Relaxed crystal structures

Hg3SeS2 (Cc), relaxed in HSEsol:
{"group": "Cc", "cell": {"a": 7.263, "b": 12.588, "c": 7.262, "beta": 109.45}, "sites": [["Hg", "4a", 0, 0.0826, 0], ["Hg", "4a", 0.0131, 0.2442, 0.5021], ["Hg", "4a", 0.015, 0.41, 0.0133], ["Se", "4a", 0.3846, 0.0844, 0.1292], ["S", "4a", 0.3837, 0.2527, 0.6309], ["S", "4a", 0.3846, 0.4171, 0.1298]]}

Li2HgS2 (P-4m2), relaxed in HSEsol:
{"group": "P-4m2", "cell": {"a": 4.06, "c": 11.573}, "sites": [["S", "1a", 0, 0, 0], ["Li", "2g", 0, 0.5, 0.1113], ["Li", "2g", 0, 0.5, 0.8688], ["S", "2f", 0.5, 0.5, 0.2356], ["Hg", "2g", 0, 0.5, 0.3709], ["S", "1d", 0, 0, 0.5]]}

Li4HgS3 (Amm2), relaxed in HSEsol:
{"group": "Amm2", "cell": {"a": 17.876, "b": 5.744, "c": 5.671}, "sites": [["S", "2a", 0, 0, 0], ["Li", "8f", 0.0785, 0.2504, 0.2499], ["S", "4c", 0.1569, 0, 0.499], ["Li", "8f", 0.2356, 0.242, 0.2378], ["S", "4c", 0.3073, 0, -0.0202], ["Hg", "4c", 0.4055, 0, 0.2458], ["S", "2b", 0.5, 0, 0.5277]]}

Li4SeS4 (C2/m), relaxed in HSEsol:
{"group": "C2/m", "cell": {"a": 8.726, "b": 7.4, "c": 13.274, "beta": 108.57}, "sites": [["S", "2a", 0, 0, 0], ["S", "2b", 0, 0.5, 0], ["Li", "4i", 0.7785, 0, 0.0593], ["Li", "4i", 0.2964, 0, 0.2986], ["Li", "8j", 0.055, 0.2529, 0.1137], ["S", "8j", 0.8541, 0.2312, 0.2125], ["Se", "4i", 0.8907, 0, 0.3247], ["S", "4i", 0.8615, 0, 0.5845]]}

Li10Hg2S7 (Fmm2), relaxed in HSEsol:
{"group": "Fmm2", "cell": {"a": 42.118, "b": 5.632, "c": 5.625}, "sites": [["S", "4a", 0, 0, 0.53], ["Hg", "8d", 0.0401, 0, 0.2454], ["S", "8d", 0.0815, 0, 0.9737], ["Li", "16e", 0.1126, 0.2423, 0.2317], ["S", "8d", 0.1461, 0, 0.4923], ["Li", "16e", 0.1794, 0.2464, 0.242], ["S", "8d", 0.2125, 0, -0.0148], ["Li", "8d", 0.2328, 0, 0.5699]]}

Na4HgS3 (Amm2), relaxed in HSEsol:
{"group": "Amm2", "cell": {"a": 19.681, "b": 6.573, "c": 6.547}, "sites": [["S", "2a", 0, 0, 0], ["Na", "8f", 0.0816, 0.2503, 0.2499], ["S", "4c", 0.1632, 0, 0.499], ["Na", "8f", 0.2452, 0.2459, 0.2415], ["S", "4c", 0.3164, 0, 0.9851], ["Hg", "4c", 0.4117, 0, 0.1867], ["S", "2b", 0.5, 0, 0.4191]]}

Cu4HgS3 (Amm2), relaxed in HSEsol:
{"group": "Amm2", "cell": {"a": 17.549, "b": 5.826, "c": 5.308}, "sites": [["S", "2a", 0, 0, 0], ["Cu", "8f", 0.0778, 0.2267, 0.2596], ["S", "4c", 0.1539, 0, 0.5407], ["Cu", "8f", 0.2316, 0.2198, 0.2433], ["S", "4c", 0.3037, 0, 0.9701], ["Hg", "4c", 0.4041, 0, 0.2623], ["S", "2b", 0.5, 0, 0.5676]]}

Li4HgS3 (P-4m2), relaxed in HSEsol:
{"group": "P-4m2", "cell": {"a": 4.028, "c": 17.281}, "sites": [["S", "1a", 0, 0, 0], ["Li", "2g", 0, 0.5, 0.0799], ["Li", "2g", 0, 0.5, 0.9174], ["S", "2f", 0.5, 0.5, 0.1625], ["Li", "2g", 0, 0.5, 0.2391], ["Li", "2g", 0, 0.5, 0.7512], ["S", "2e", 0, 0, 0.3211], ["Hg", "2g", 0, 0.5, 0.4126], ["S", "1c", 0.5, 0.5, 0.5]]}

Li4HgS3 (Cc), relaxed in HSEsol:
{"group": "Cc", "cell": {"a": 13.025, "b": 6.255, "c": 8.205, "beta": 114.73}, "sites": [["Li", "4a", 0, 0.1541, 0], ["Li", "4a", 0.0544, 0.2922, 0.6976], ["Li", "4a", 0.1343, 0.1599, 0.4176], ["Li", "4a", 0.3803, 0.1656, 0.7871], ["Hg", "4a", 0.2496, 0.3328, 0.13], ["S", "4a", 0.0596, 0.498, 0.4488], ["S", "4a", 0.201, 0.9851, 0.2177], ["S", "4a", 0.4271, 0.5014, 0.1987]]}

Li4HgS3 (C2/m), relaxed in HSEsol:
{"group": "C2/m", "cell": {"a": 5.766, "b": 5.904, "c": 9.78, "beta": 111.44}, "sites": [["S", "2a", 0, 0, 0], ["Li", "8j", 0.3326, 0.2586, 0.1534], ["S", "4i", 0.6566, 0, 0.2859], ["Hg", "2c", 0, 0, 0.5]]}
